Relaxed point defects in Lu2Ge2O7 (Fd-3m)

Each is one defect in a periodic cell, named by the atoms that it adds and removes. Nearby atoms may have rearranged, and its site needn't be the most stable one. Unless it was free, the lattice is the bulk crystal's, which may come from another functional.

O in place of one Ge atom (Ge15Lu16O57, charge -2), loosely relaxed in r2SCAN:
88
Lattice="0 9.8146 0 -9.8146 0 0 0 0 9.8146" pbc="T T T"
Ge -7.343 2.498 0.032
Ge -2.41 7.395 0.03
Lu -4.915 9.78 0.031
O -9.436 0.643 0.377
O -6.103 3.669 0.777
O -1.32 8.531 0.953
O -0.673 1.403 1.059
O -6.623 1.203 1.209
O -3.646 1.219 1.216
O -3.695 4.135 1.227
O -8.6 6.067 1.213
O -5.686 6.112 1.249
O -1.684 6.055 1.191
O -3.739 8.087 1.188
O -8.543 3.276 1.276
O -8.431 8.725 1.407
O -1.229 3.66 1.688
O -6.013 8.644 1.732
Lu -0.029 7.407 2.341
Ge -2.45 4.89 2.438
Lu -2.434 9.719 2.384
Lu -4.894 2.424 2.45
Ge -9.784 2.5 2.476
Lu -7.347 4.942 2.462
Ge -4.897 7.344 2.454
Ge -7.36 9.749 2.46
O -8.602 1.21 3.199
O -3.669 6.124 3.224
O -1.26 1.668 3.565
O -6.136 0.773 3.671
O -9.039 3.673 3.715
O -6.137 3.658 3.68
O -3.249 3.674 3.667
O -1.243 5.656 3.694
O -6.116 6.586 3.697
O -4.103 8.571 3.691
O -1.208 8.575 3.71
O -8.072 8.656 3.82
O -3.717 1.233 4.115
O -8.568 6.118 4.128
Lu -7.373 2.43 4.924
Ge -2.471 2.435 4.857
Lu -4.904 4.883 4.911
Ge -0.002 4.923 4.917
Ge -7.356 7.343 4.917
Lu -2.427 7.362 4.922
Lu -9.781 9.778 4.901
Ge -4.909 9.808 4.903
O -1.246 3.667 5.65
O -6.115 8.566 5.714
O -1.704 1.18 5.992
O -5.7 1.232 6.095
O -3.686 3.205 6.13
O -8.59 4.138 6.122
O -6.59 6.122 6.145
O -3.69 6.132 6.123
O -8.62 8.085 6.082
O -3.674 9.039 6.132
O -8.599 1.217 6.172
O -0.78 6.134 6.154
O -6.149 3.674 6.568
O -1.217 8.599 6.61
Ge -4.961 2.434 7.345
Lu -0.139 2.39 7.326
Ge -2.46 0.019 7.36
Ge -7.377 4.892 7.367
Lu -2.437 4.943 7.361
Lu -4.891 7.35 7.398
Ge -9.782 7.401 7.41
Lu -7.405 9.712 7.353
O -3.831 1.175 8.111
O -8.619 6.064 8.132
O -1.392 0.996 8.435
O -8.854 8.548 8.491
O -6.258 1.667 8.552
O -8.124 3.669 8.591
O -4.168 3.663 8.572
O -1.246 3.724 8.568
O -6.114 5.657 8.568
O -1.21 6.622 8.602
O -6.105 8.572 8.607
O -3.209 8.592 8.592
O -3.658 6.128 9.033
O -8.783 1.429 9.15
Lu -2.492 2.406 9.685
Lu -9.81 4.878 9.807
Ge -4.899 4.92 9.813
Lu -7.485 7.432 9.803

O in place of one Ge atom (Ge15Lu16O57, charge -4), loosely relaxed in r2SCAN:
88
Lattice="0 9.8146 0 -9.8146 0 0 0 0 9.8146" pbc="T T T"
Lu -4.962 0.043 -0.001
Lu -2.293 2.319 0.024
Lu -9.775 4.859 0.009
Ge -4.896 4.915 0.026
Ge -2.431 7.383 0.035
Lu -7.495 7.502 0.025
Ge -7.321 2.509 0.112
O -6.102 3.714 0.853
O -1.304 8.518 0.871
O -3.705 1.228 1.215
O -8.589 6.114 1.222
O -1.701 6.088 1.219
O -3.729 8.112 1.216
O -6.52 1.26 1.34
O -3.681 4.134 1.254
O -5.675 6.13 1.253
O -8.493 8.885 1.335
O -0.953 1.314 1.37
O -8.549 3.312 1.363
O -1.194 3.743 1.716
O -6.07 8.621 1.714
Lu -0.016 7.485 2.281
Lu -2.361 9.781 2.296
Lu -4.894 2.436 2.478
Ge -0.038 2.436 2.465
Lu -7.38 4.925 2.48
Ge -2.45 4.911 2.459
Ge -4.904 7.364 2.456
Ge -7.381 9.78 2.454
O -8.61 1.204 3.188
O -3.688 6.126 3.247
O -6.172 0.741 3.742
O -6.14 3.675 3.701
O -3.247 3.68 3.69
O -1.258 5.665 3.72
O -6.132 6.565 3.688
O -1.269 8.544 3.658
O -8.12 8.588 3.748
O -4.142 8.56 3.712
O -1.217 1.703 3.772
O -9.075 3.638 3.753
O -3.743 1.243 4.139
O -8.571 6.064 4.138
Lu -0.045 9.784 4.838
Lu -7.387 2.427 4.92
Ge -2.505 2.438 4.904
Lu -4.921 4.892 4.933
Ge -0.024 4.893 4.931
Ge -7.378 7.306 4.891
Lu -2.453 7.348 4.924
Ge -4.918 9.791 4.926
O -1.309 3.698 5.686
O -6.11 8.497 5.665
O -8.638 1.171 5.962
O -8.655 8.039 6.041
O -1.768 1.163 6.055
O -3.729 3.203 6.147
O -6.61 6.087 6.143
O -3.693 9.017 6.15
O -5.722 1.192 6.17
O -8.619 4.092 6.171
O -3.693 6.114 6.151
O -0.795 6.12 6.153
O -6.167 3.647 6.609
O -1.238 8.576 6.605
Lu -7.468 9.587 7.21
Lu -0.196 2.339 7.254
Ge -2.463 0.004 7.4
Ge -4.952 2.424 7.406
Ge -7.387 4.868 7.402
Lu -2.476 4.904 7.421
Lu -4.896 7.338 7.418
Ge -9.811 7.351 7.398
O -3.797 1.162 8.122
O -8.651 6.021 8.121
O -8.539 1.246 8.211
O -1.358 0.928 8.493
O -8.877 8.452 8.486
O -4.15 3.704 8.576
O -1.214 3.693 8.585
O -6.11 5.669 8.577
O -1.245 6.58 8.597
O -6.129 8.597 8.577
O -3.236 8.566 8.593
O -6.086 1.746 8.737
O -8.074 3.736 8.726
O -3.676 6.137 9.061
O -8.653 1.305 9.636

O in place of one Ge atom (Ge15Lu16O57, charge -6), loosely relaxed in r2SCAN:
88
Lattice="0 9.8146 0 -9.8146 0 0 0 0 9.8146" pbc="T T T"
Lu -2.275 2.356 0.039
Ge -2.453 7.366 0.018
Ge -7.44 2.385 0.1
Lu -7.451 7.565 0.057
O -6.176 3.636 0.767
O -1.336 8.475 0.925
O -6.168 1.075 1.037
O -8.74 3.679 1.018
O -3.589 1.209 1.209
O -3.745 4.107 1.211
O -1.745 6.032 1.158
O -5.712 6.072 1.211
O -8.606 6.238 1.207
O -3.779 8.075 1.164
O -0.853 1.279 1.271
O -8.541 8.984 1.276
O -1.29 3.661 1.71
O -6.15 8.532 1.708
O -8.062 1.784 1.813
Lu -2.268 0.039 2.344
Ge -7.452 0.074 2.403
Ge -9.764 2.388 2.378
Lu -4.966 2.36 2.361
Lu -7.455 4.851 2.361
Ge -2.484 4.864 2.423
Ge -4.955 7.335 2.425
Lu -9.765 7.554 2.357
O -3.692 6.122 3.183
O -6.168 0.758 3.618
O -9.059 3.62 3.621
O -6.19 3.625 3.634
O -8.082 8.472 3.625
O -8.736 1 3.716
O -1.287 1.713 3.653
O -3.298 3.684 3.68
O -1.283 5.646 3.678
O -6.121 6.509 3.686
O -4.164 8.528 3.681
O -1.237 8.583 3.739
O -3.746 1.214 4.102
O -8.595 6.046 4.104
Lu -4.965 4.85 4.847
Lu -7.461 2.345 4.854
Ge -2.485 2.425 4.858
Ge -0.033 4.87 4.873
Ge -7.389 7.323 4.86
Lu -2.48 7.33 4.866
Ge -4.939 9.78 4.873
Lu -0.077 9.772 5.066
O -1.286 3.678 5.643
O -6.138 8.53 5.643
O -1.758 1.156 6.027
O -8.666 8.066 6.015
O -5.714 1.213 6.058
O -3.693 3.185 6.119
O -8.6 4.095 6.055
O -6.629 6.121 6.121
O -3.725 6.091 6.088
O -0.804 6.112 6.113
O -3.703 9.012 6.119
O -8.614 1.209 6.252
O -6.122 3.691 6.511
O -1.275 8.542 6.632
Ge -4.957 2.427 7.328
Ge -7.388 4.858 7.326
Lu -2.483 4.866 7.328
Lu -4.951 7.333 7.329
Ge -2.456 0.022 7.369
Ge -9.791 7.362 7.361
Lu -7.458 0.06 7.561
Lu -9.751 2.362 7.567
O -3.785 1.164 8.072
O -8.663 6.021 8.063
O -1.338 0.933 8.474
O -6.16 1.714 8.507
O -8.089 3.643 8.496
O -4.168 3.681 8.529
O -6.137 5.648 8.53
O -1.269 6.624 8.545
O -8.878 8.473 8.472
O -1.24 3.741 8.581
O -6.075 8.58 8.576
O -3.2 8.553 8.552
O -8.538 1.276 9.001
O -3.7 6.119 9.01
Ge -4.94 4.878 9.78
Lu -0.056 5.047 9.762
Lu -4.79 9.772 9.77

O in place of one Ge atom (Ge15Lu16O57, charge +1, atomic moments summing to 0.9 μB), loosely relaxed in r2SCAN:
88
Lattice="0 9.8146 0 -9.8146 0 0 0 0 9.8146" pbc="T T T"
Lu -7.381 7.392 0
O -0.454 0.001 0.442
O -6.148 3.677 0.776
O -1.227 8.712 0.927
O -0.927 1.102 1.22
O -6.61 1.213 1.215
O -3.692 1.242 1.238
O -8.615 3.185 1.211
O -3.679 4.163 1.215
O -8.586 6.117 1.23
O -5.668 6.131 1.228
O -1.672 6.183 1.229
O -3.641 8.121 1.24
O -8.512 8.883 1.343
O -1.233 3.636 1.668
O -6.093 8.603 1.687
Lu -4.934 2.471 2.448
Lu -7.332 4.919 2.442
Ge -7.332 0.017 2.469
Ge -9.777 2.5 2.505
Ge -2.457 4.909 2.453
Lu -9.782 7.315 2.527
Ge -4.904 7.348 2.456
Lu -2.583 0.001 2.582
O -8.614 1.209 3.197
O -3.671 6.139 3.231
O -1.244 1.699 3.635
O -6.136 0.791 3.686
O -9.024 3.695 3.693
O -6.139 3.687 3.686
O -3.235 3.68 3.667
O -1.22 5.655 3.674
O -6.138 6.583 3.675
O -8.104 8.596 3.691
O -4.163 8.586 3.695
O -1.242 8.576 3.689
O -8.593 6.138 4.14
O -3.7 1.233 4.158
Ge -4.935 0.002 4.931
Lu -7.343 2.469 4.937
Ge -2.46 2.471 4.9
Ge -9.811 4.909 4.925
Lu -4.903 4.91 4.896
Lu -2.452 7.347 4.924
Ge -7.353 7.358 4.911
Lu -9.805 9.811 4.89
O -1.231 3.686 5.663
O -6.138 8.581 5.682
O -8.593 1.227 6.099
O -5.685 1.238 6.135
O -1.691 1.216 6.09
O -3.679 3.238 6.132
O -8.587 4.147 6.14
O -6.594 6.138 6.137
O -3.691 6.133 6.135
O -0.785 6.14 6.142
O -8.62 8.121 6.078
O -3.691 9.028 6.132
O -6.14 3.682 6.59
O -1.22 8.607 6.605
Ge -4.913 2.463 7.349
Lu -2.448 4.897 7.33
Lu -4.945 7.352 7.342
Ge -2.476 9.802 7.324
Lu -7.401 0.008 7.403
Lu -9.808 2.43 7.384
Ge -7.358 4.911 7.356
Ge -0.001 7.383 7.351
O -3.69 1.226 8.102
O -8.608 6.122 8.13
O -1.345 0.937 8.507
O -8.865 8.509 8.526
O -6.08 1.698 8.614
O -8.134 3.71 8.605
O -4.143 3.682 8.588
O -1.233 3.704 8.583
O -6.142 5.675 8.582
O -1.217 6.636 8.609
O -6.107 8.592 8.592
O -3.202 8.611 8.609
O -8.531 1.306 8.858
O -3.697 6.125 9.021
Lu -4.896 0.008 9.798
Ge -7.363 2.433 9.804
Lu -2.527 2.509 9.782
Ge -4.931 4.91 9.806
Lu 0 4.914 9.809
Ge -2.511 7.32 9.774

O in place of one Ge atom (Ge15Lu16O57, charge -1, atomic moments summing to 0.9 μB), loosely relaxed in r2SCAN:
88
Lattice="0 9.8146 0 -9.8146 0 0 0 0 9.8146" pbc="T T T"
Ge -7.326 2.504 0.047
Lu -9.806 4.894 0.008
Ge -4.892 4.924 0.002
Ge -2.412 7.399 0.031
Lu -4.908 9.794 0.018
O -9.582 0.511 0.233
O -6.095 3.676 0.78
O -1.319 8.529 0.976
O -0.635 1.335 1.06
O -6.601 1.216 1.225
O -3.641 1.224 1.218
O -3.684 4.132 1.225
O -8.586 6.127 1.229
O -5.681 6.108 1.249
O -1.68 6.053 1.196
O -3.754 8.101 1.194
O -8.538 3.275 1.278
O -8.476 8.884 1.342
O -1.223 3.632 1.68
O -6.099 8.597 1.712
Ge -2.446 4.887 2.439
Lu -0.056 7.403 2.368
Lu -2.477 9.712 2.417
Lu -4.878 2.45 2.457
Ge -9.769 2.504 2.49
Lu -7.339 4.947 2.475
Ge -4.907 7.338 2.454
Ge -7.326 9.8 2.49
O -8.59 1.217 3.215
O -3.665 6.127 3.222
O -1.251 1.663 3.555
O -6.126 0.776 3.688
O -9.035 3.677 3.72
O -6.132 3.664 3.683
O -3.235 3.675 3.67
O -1.231 5.656 3.687
O -6.115 6.578 3.699
O -8.102 8.597 3.717
O -4.125 8.576 3.681
O -1.219 8.578 3.722
O -3.709 1.23 4.116
O -8.567 6.109 4.133
Ge -2.468 2.435 4.861
Lu -7.361 2.452 4.937
Ge -9.813 4.925 4.923
Lu -4.902 4.887 4.913
Ge -7.361 7.337 4.907
Lu -2.428 7.352 4.934
Lu -9.797 9.793 4.907
Ge -4.902 9.809 4.912
O -1.238 3.665 5.653
O -6.133 8.576 5.69
O -1.7 1.172 5.982
O -5.7 1.229 6.106
O -3.681 3.202 6.135
O -8.591 4.133 6.132
O -3.688 6.126 6.126
O -8.622 8.1 6.06
O -3.678 9.035 6.137
O -8.597 1.224 6.174
O -6.593 6.128 6.151
O -0.777 6.137 6.155
O -6.146 3.675 6.581
O -1.214 8.602 6.616
Ge -4.955 2.435 7.347
Lu -0.128 2.421 7.323
Lu -7.394 9.71 7.333
Ge -2.457 0.021 7.359
Ge -7.376 4.888 7.369
Lu -2.441 4.946 7.372
Lu -4.88 7.349 7.388
Ge -9.783 7.4 7.404
O -3.836 1.171 8.116
O -8.619 6.054 8.136
O -1.395 1.024 8.422
O -8.838 8.531 8.494
O -6.263 1.662 8.564
O -8.136 3.633 8.593
O -4.163 3.664 8.578
O -1.233 3.739 8.583
O -6.127 5.656 8.583
O -1.203 6.628 8.612
O -6.092 8.577 8.595
O -3.201 8.6 8.6
O -3.66 6.137 9.038
O -8.763 1.339 9.185
Lu -2.493 2.422 9.69
Lu -7.449 7.406 9.76

O in place of one Ge atom (Ge15Lu16O57, charge -3, atomic moments summing to 0.9 μB), loosely relaxed in r2SCAN:
88
Lattice="0 9.8146 0 -9.8146 0 0 0 0 9.8146" pbc="T T T"
Lu -4.936 0.001 0.004
Ge -2.429 7.374 0.026
O -9.572 0.635 0.64
O -6.143 3.672 0.775
O -1.345 8.489 0.966
O -6.634 1.207 1.208
O -3.669 1.218 1.217
O -8.607 3.201 1.215
O -3.718 4.128 1.238
O -1.698 6.036 1.186
O -8.602 6.07 1.211
O -5.694 6.11 1.243
O -3.752 8.086 1.191
O -0.838 1.281 1.275
O -8.452 8.755 1.374
O -1.244 3.656 1.688
O -6.033 8.644 1.72
Lu -0.026 7.407 2.337
Lu -4.914 2.433 2.433
Lu -7.349 4.917 2.431
Ge -2.46 4.885 2.44
Ge -4.917 7.349 2.448
Lu -2.473 9.695 2.378
Ge -7.376 9.766 2.442
Ge -9.811 2.491 2.49
O -8.607 1.215 3.201
O -3.681 6.125 3.225
O -6.143 0.774 3.672
O -1.245 1.687 3.653
O -9.031 3.687 3.686
O -6.132 3.673 3.674
O -3.248 3.673 3.672
O -1.244 5.657 3.688
O -6.135 6.582 3.68
O -4.117 8.568 3.691
O -1.227 8.568 3.696
O -8.099 8.641 3.782
O -3.717 1.238 4.128
O -8.571 6.119 4.133
Lu -7.348 2.432 4.917
Ge -2.46 2.441 4.884
Ge -9.812 4.917 4.916
Lu -4.91 4.904 4.9
Ge -7.363 7.361 4.912
Lu -2.432 7.363 4.93
Lu -9.804 9.795 4.878
Ge -4.914 9.811 4.911
O -1.246 3.691 5.656
O -6.101 8.557 5.686
O -1.697 1.188 6.036
O -8.601 1.21 6.071
O -5.694 1.242 6.111
O -3.681 3.225 6.125
O -8.572 4.131 6.118
O -6.586 6.129 6.13
O -3.69 6.132 6.13
O -0.776 6.142 6.141
O -8.618 8.107 6.082
O -3.669 9.042 6.135
O -6.136 3.68 6.582
O -1.223 8.591 6.602
Ge -4.918 2.449 7.349
Ge -2.428 0.026 7.374
Lu -0.024 2.336 7.411
Ge -7.365 4.911 7.361
Lu -2.432 4.931 7.358
Ge -9.787 7.395 7.397
Lu -4.894 7.38 7.383
Lu -7.495 9.783 7.438
O -3.751 1.192 8.085
O -8.619 6.079 8.106
O -1.345 0.965 8.49
O -8.904 8.513 8.515
O -6.033 1.719 8.645
O -4.118 3.692 8.566
O -1.228 3.698 8.566
O -8.101 3.777 8.639
O -6.103 5.683 8.558
O -1.225 6.602 8.59
O -6.125 8.59 8.592
O -3.209 8.593 8.592
O -8.452 1.37 8.759
O -3.671 6.135 9.041
Lu -2.474 2.378 9.693
Ge -7.376 2.44 9.767
Lu -9.805 4.879 9.797
Ge -4.913 4.911 9.81
Lu -7.495 7.437 9.786

O in place of one Ge atom (Ge15Lu16O57, charge -5, atomic moments summing to 0.9 μB), loosely relaxed in r2SCAN:
88
Lattice="0 9.8146 0 -9.8146 0 0 0 0 9.8146" pbc="T T T"
Lu -2.302 2.37 0.018
Ge -2.451 7.366 0.015
Lu -7.445 7.527 0.026
Ge -7.427 2.392 0.089
O -6.177 3.638 0.766
O -1.335 8.474 0.937
O -6.157 1.074 1.041
O -8.748 3.68 1.034
O -3.584 1.208 1.211
O -3.744 4.107 1.211
O -1.741 6.031 1.164
O -5.711 6.076 1.21
O -8.607 6.239 1.209
O -3.78 8.078 1.17
O -0.856 1.274 1.273
O -8.541 8.971 1.281
O -1.296 3.64 1.706
O -6.172 8.528 1.703
O -8.068 1.768 1.771
Lu -2.293 0.018 2.365
Ge -7.437 0.085 2.41
Ge -9.749 2.396 2.384
Lu -4.955 2.37 2.367
Lu -7.446 4.86 2.365
Ge -2.486 4.86 2.427
Ge -4.958 7.333 2.428
Lu -9.793 7.519 2.374
O -3.692 6.122 3.183
O -6.165 0.766 3.623
O -1.283 1.704 3.644
O -9.051 3.623 3.628
O -6.186 3.629 3.632
O -8.095 8.483 3.615
O -8.735 1.012 3.695
O -3.293 3.681 3.68
O -1.274 5.644 3.67
O -6.127 6.515 3.684
O -4.167 8.536 3.675
O -1.239 8.578 3.747
O -3.737 1.211 4.103
O -8.598 6.057 4.104
Lu -7.449 2.359 4.861
Ge -2.484 2.428 4.859
Lu -4.964 4.85 4.851
Ge -0.029 4.873 4.876
Ge -7.387 7.326 4.859
Lu -2.486 7.325 4.87
Ge -4.935 9.784 4.875
Lu -0.075 9.776 5.055
O -1.277 3.673 5.642
O -6.144 8.54 5.64
O -1.748 1.164 6.034
O -8.658 8.077 6.02
O -5.709 1.214 6.064
O -3.691 3.185 6.121
O -8.601 4.101 6.065
O -6.631 6.124 6.123
O -3.727 6.088 6.088
O -0.802 6.114 6.113
O -3.702 9.013 6.119
O -8.613 1.213 6.244
O -6.125 3.689 6.516
O -1.269 8.549 6.627
Ge -4.955 2.43 7.328
Ge -7.387 4.859 7.328
Lu -2.485 4.871 7.327
Lu -4.945 7.331 7.326
Ge -2.456 0.014 7.369
Ge -9.8 7.363 7.361
Lu -7.446 0.034 7.532
Lu -9.779 2.374 7.545
O -3.782 1.168 8.082
O -8.655 6.029 8.073
O -1.34 0.938 8.479
O -6.174 1.71 8.507
O -8.1 3.637 8.504
O -4.168 3.676 8.537
O -6.143 5.649 8.537
O -1.265 6.623 8.55
O -8.876 8.475 8.474
O -1.242 3.748 8.581
O -6.07 8.577 8.576
O -3.199 8.555 8.557
O -8.538 1.273 8.981
O -3.7 6.119 9.014
Ge -4.939 4.88 9.782
Lu -0.062 5.049 9.767
Lu -4.782 9.758 9.776

Lu in place of one O atom (Ge16Lu17O55, charge +1), loosely relaxed in r2SCAN:
88
Lattice="0 9.8146 0 -9.8146 0 0 0 0 9.8146" pbc="T T T"
Lu -2.474 2.47 0.04
Ge -4.869 4.893 0.025
Lu -0.05 4.933 0.039
Lu -7.229 0.237 0.237
Ge -7.418 2.719 0.252
O -1.371 8.609 0.731
O -6.087 3.78 0.927
O -8.796 8.91 1.13
O -3.804 1.215 1.214
O -0.786 1.24 1.243
O -8.58 6.148 1.231
O -5.663 6.137 1.205
O -1.649 6.123 1.238
O -3.617 8.05 1.186
O -3.658 4.159 1.255
O -8.712 3.453 1.364
O -6.002 8.608 1.401
O -1.312 3.675 1.725
Lu -9.793 7.433 2.416
Ge -4.923 7.411 2.375
Lu -2.473 0.04 2.469
Ge -0.078 2.517 2.517
Ge -2.464 4.953 2.485
Lu -4.797 2.56 2.559
Lu -7.4 4.988 2.556
Ge -7.421 0.252 2.716
O -3.711 6.17 3.219
O -8.713 1.364 3.455
O -6.158 6.659 3.624
O -4.168 8.651 3.599
O -1.312 1.725 3.675
O -9.091 3.747 3.745
O -6.152 3.718 3.72
O -3.253 3.724 3.724
O -1.255 5.704 3.707
O -1.237 8.62 3.662
O -8.132 8.66 3.703
O -6.087 0.926 3.776
O -8.612 6.179 4.143
O -3.659 1.255 4.157
Ge -4.87 0.026 4.891
Lu -0.051 0.039 4.933
Lu -4.9 4.92 4.921
Ge -0.029 4.935 4.935
Ge -7.362 7.363 4.875
Lu -2.442 7.35 4.865
Ge -2.464 2.485 4.952
Lu -7.4 2.555 4.989
O -6.098 8.567 5.623
O -1.255 3.706 5.704
O -8.581 1.231 6.149
O -5.664 1.205 6.135
O -1.65 1.238 6.122
O -6.575 6.105 6.104
O -3.645 6.122 6.122
O -0.775 6.143 6.144
O -8.556 8.111 6.111
O -3.662 9.024 6.073
O -3.71 3.218 6.171
O -8.612 4.143 6.179
O -1.194 8.582 6.545
O -6.157 3.625 6.658
Lu -7.284 9.737 7.135
Lu -2.441 4.866 7.35
Ge -9.79 7.346 7.344
Lu -4.918 7.3 7.297
Ge -2.423 9.79 7.265
Lu -9.794 2.416 7.433
Ge -4.924 2.375 7.411
Ge -7.362 4.876 7.363
O -3.619 1.185 8.05
O -8.555 6.115 8.11
O -3.147 8.437 8.437
O -9.065 8.547 8.538
O -1.369 0.733 8.606
O -6.005 1.401 8.605
O -1.238 3.663 8.62
O -6.096 5.626 8.566
O -1.192 6.547 8.583
O -6.124 8.566 8.566
O -4.169 3.598 8.651
O -8.131 3.707 8.66
O -8.797 1.138 8.92
O -3.66 6.073 9.023
Lu -4.468 9.6 9.602
Lu -7.284 7.136 9.738
Ge -0.177 9.743 9.742
Ge -2.422 7.266 9.79

Lu in place of one O atom (Ge16Lu17O55, charge +3), loosely relaxed in r2SCAN:
88
Lattice="0 9.8146 0 -9.8146 0 0 0 0 9.8146" pbc="T T T"
Lu -7.355 0.019 0.01
Ge -0.257 0.043 0.041
Ge -4.85 4.86 0.009
Lu -2.485 2.511 0.056
Lu -0.062 4.93 0.066
Ge -7.421 2.631 0.157
O -1.34 8.595 0.777
O -6.104 3.691 0.869
O -3.786 1.221 1.217
O -5.657 6.139 1.175
O -1.671 6.142 1.25
O -8.573 6.185 1.22
O -3.703 8.072 1.155
O -0.906 1.284 1.283
O -8.662 3.362 1.327
O -3.664 4.153 1.258
O -8.826 9.18 1.374
O -6.185 8.718 1.532
O -1.271 3.715 1.725
Ge -4.92 7.381 2.405
Lu -2.486 0.057 2.506
Lu -4.81 2.547 2.542
Ge -0.07 2.515 2.514
Lu -7.421 4.943 2.537
Ge -2.46 4.954 2.492
Lu -9.811 7.409 2.456
Ge -7.426 0.137 2.637
O -3.704 6.166 3.218
O -8.657 1.323 3.354
O -6.163 6.623 3.598
O -4.162 8.64 3.58
O -6.105 0.865 3.677
O -1.269 1.725 3.714
O -9.086 3.729 3.733
O -6.155 3.705 3.704
O -3.237 3.712 3.712
O -1.243 5.709 3.709
O -8.115 8.638 3.724
O -1.235 8.628 3.68
O -3.664 1.259 4.147
O -8.608 6.157 4.136
Ge -4.849 0.01 4.855
Lu -0.065 0.066 4.93
Lu -7.421 2.537 4.939
Lu -4.889 4.902 4.905
Ge -0.027 4.937 4.94
Ge -7.352 7.319 4.865
Lu -2.412 7.341 4.881
Ge -2.46 2.492 4.953
O -6.053 8.523 5.571
O -1.244 3.709 5.71
O -5.656 1.177 6.125
O -1.67 1.249 6.139
O -6.559 6.092 6.096
O -3.629 6.105 6.105
O -8.53 8.096 6.135
O -3.641 9.017 6.067
O -8.572 1.22 6.181
O -3.703 3.218 6.166
O -8.608 4.133 6.161
O -0.753 6.16 6.161
O -6.163 3.597 6.621
O -1.15 8.615 6.593
Lu -7.22 9.667 6.972
Ge -7.352 4.858 7.325
Lu -2.413 4.88 7.341
Lu -4.846 7.294 7.294
Ge -2.428 9.799 7.278
Ge -4.922 2.404 7.379
Lu -9.807 2.455 7.41
Ge -9.771 7.377 7.379
O -3.699 1.157 8.064
O -8.534 6.128 8.099
O -6.053 5.574 8.523
O -3.143 8.476 8.474
O -1.346 0.776 8.595
O -4.164 3.582 8.639
O -8.108 3.716 8.646
O -1.232 3.681 8.627
O -1.152 6.593 8.616
O -6.111 8.551 8.551
O -6.176 1.523 8.7
O -8.979 8.654 8.659
O -3.642 6.07 9.017
O -8.834 1.369 9.172
Lu -4.501 9.647 9.637
Lu -7.226 6.975 9.663
Ge -2.429 7.281 9.799

Lu in place of one O atom (Ge16Lu17O55, charge +5), loosely relaxed in r2SCAN:
88
Lattice="0 9.8146 0 -9.8146 0 0 0 0 9.8146" pbc="T T T"
Lu -2.49 2.516 0.042
Ge -4.841 4.867 0.001
Ge -0.29 0.06 0.06
Lu -0.101 4.949 0.052
O -6.122 3.656 0.832
O -1.327 8.584 0.795
O -3.772 1.233 1.232
O -1.691 6.142 1.243
O -8.581 6.165 1.214
O -5.651 6.16 1.177
O -3.732 8.081 1.17
O -0.919 1.283 1.283
O -8.558 3.265 1.296
O -3.666 4.152 1.255
O -8.8 9.231 1.46
O -6.237 8.937 1.575
O -1.219 3.718 1.695
Lu -2.491 0.042 2.515
Ge -0.039 2.484 2.483
Lu -7.416 4.925 2.532
Ge -2.431 4.93 2.479
Ge -4.855 7.322 2.45
Lu -0.036 7.36 2.461
Lu -4.762 2.564 2.564
Ge -7.446 9.735 2.79
O -3.68 6.126 3.239
O -8.556 1.298 3.261
O -6.174 6.643 3.58
O -4.152 8.618 3.602
O -6.122 0.832 3.656
O -1.219 1.695 3.717
O -9.075 3.692 3.691
O -6.133 3.705 3.705
O -3.191 3.692 3.692
O -1.223 5.699 3.691
O -1.242 8.612 3.683
O -8.21 8.536 3.813
O -8.584 6.106 4.144
O -3.666 1.256 4.152
Ge -4.841 0.001 4.867
Lu -0.101 0.053 4.949
Lu -7.417 2.532 4.925
Ge -2.43 2.48 4.93
Lu -4.862 4.902 4.901
Ge -0.018 4.916 4.915
Ge -7.354 7.266 4.903
Lu -2.408 7.332 4.897
O -6.074 8.532 5.556
O -1.222 3.691 5.698
O -1.691 1.244 6.142
O -3.679 3.24 6.126
O -8.584 4.144 6.105
O -6.515 6.091 6.09
O -3.642 6.119 6.118
O -0.76 6.146 6.145
O -3.65 9.014 6.089
O -8.581 1.215 6.166
O -5.651 1.177 6.16
O -8.523 8.07 6.178
O -6.173 3.58 6.643
O -1.153 8.62 6.606
Lu -7.235 9.653 6.949
Ge -4.855 2.451 7.321
Ge -7.354 4.903 7.264
Lu -2.408 4.898 7.331
Lu -4.826 7.319 7.319
Ge -2.442 9.802 7.295
Lu -0.036 2.462 7.359
Ge -9.795 7.358 7.357
O -3.731 1.171 8.08
O -8.525 6.177 8.068
O -8.209 3.813 8.535
O -6.073 5.555 8.53
O -3.151 8.509 8.509
O -1.326 0.795 8.583
O -4.152 3.602 8.617
O -1.242 3.683 8.611
O -1.154 6.607 8.619
O -6.148 8.573 8.573
O -8.981 8.71 8.71
O -6.237 1.576 8.937
O -3.65 6.089 9.014
O -8.799 1.46 9.232
Ge -7.447 2.791 9.735
Lu -7.236 6.947 9.651
Lu -4.531 9.68 9.679
Ge -2.442 7.295 9.801
Lu -7.434 9.792 9.792
